Relaxed structures: Pmn21 WTe2(001) on P-3m1 SnS2(0001)

1 cell of WTe2(001) on 2 of SnS2(0001), with [100] along [11-20]; the film is strained by +4.8% and +1.1% in the plane and −3.6% along its normal. The learned potential PET-MAD placed the film on the substrate, for up to three pairs of terminations. DFT then relaxed up to 6 Å on each side of the interface, with the rest of the substrate held and the rest of the film rigid, and the same atoms of each slab alone.

The interface (16 S, 8 Sn, 8 Te and 4 W atoms), relaxed in r2SCAN+rVV10:
36
Lattice="3.6639 0 0 0 6.3461 0 0 0 48" pbc="T T F"
S 1.834 1.06 6.717
S 0.002 4.234 6.717
Sn 0.002 0.003 8.182
Sn 1.834 3.176 8.182
S 0 2.118 9.645
S 1.832 5.291 9.645
S 1.832 1.058 12.642
S 0 4.231 12.642
Sn 0 0 14.106
Sn 1.832 3.173 14.106
S 0 2.115 15.569
S 1.832 5.288 15.569
S 1.832 1.058 18.57
S 0 4.231 18.57
Sn 0 0 20.034
Sn 1.832 3.173 20.034
S 0 2.115 21.498
S 1.832 5.288 21.498
S 1.84 1.045 24.461
S 0.008 4.225 24.458
Sn 1.84 3.163 25.911
Sn 0.009 6.341 25.925
S 0.008 2.119 27.392
S 1.841 5.275 27.384
Te 0.018 6.273 30.459
Te 1.849 3.061 31.063
W 1.85 0.499 32.384
W 0.014 4.608 32.596
Te 0.015 2.048 33.851
Te 1.846 5.179 34.519
Te 1.848 1.869 37.197
Te 0.015 5.089 37.837
W 0.014 1.301 39.125
W 1.848 3.523 39.334
Te 1.848 6.085 40.65
Te 0.019 2.949 41.265

The strained slab of Pmn21 WTe2(001) alone (8 Te and 4 W atoms), relaxed in r2SCAN+rVV10:
12
Lattice="3.6639 0 0 0 6.3461 0 0 0 24" pbc="T T F"
Te 0.021 6.227 6.586
Te 1.851 3.017 7.2
W 1.854 0.455 8.517
W 0.015 4.567 8.73
Te 0.017 2.002 9.992
Te 1.847 5.137 10.656
Te 1.851 1.781 13.399
Te 0.017 5.001 14.04
W 0.017 1.213 15.328
W 1.851 3.435 15.536
Te 1.851 5.997 16.853
Te 0.022 2.861 17.468
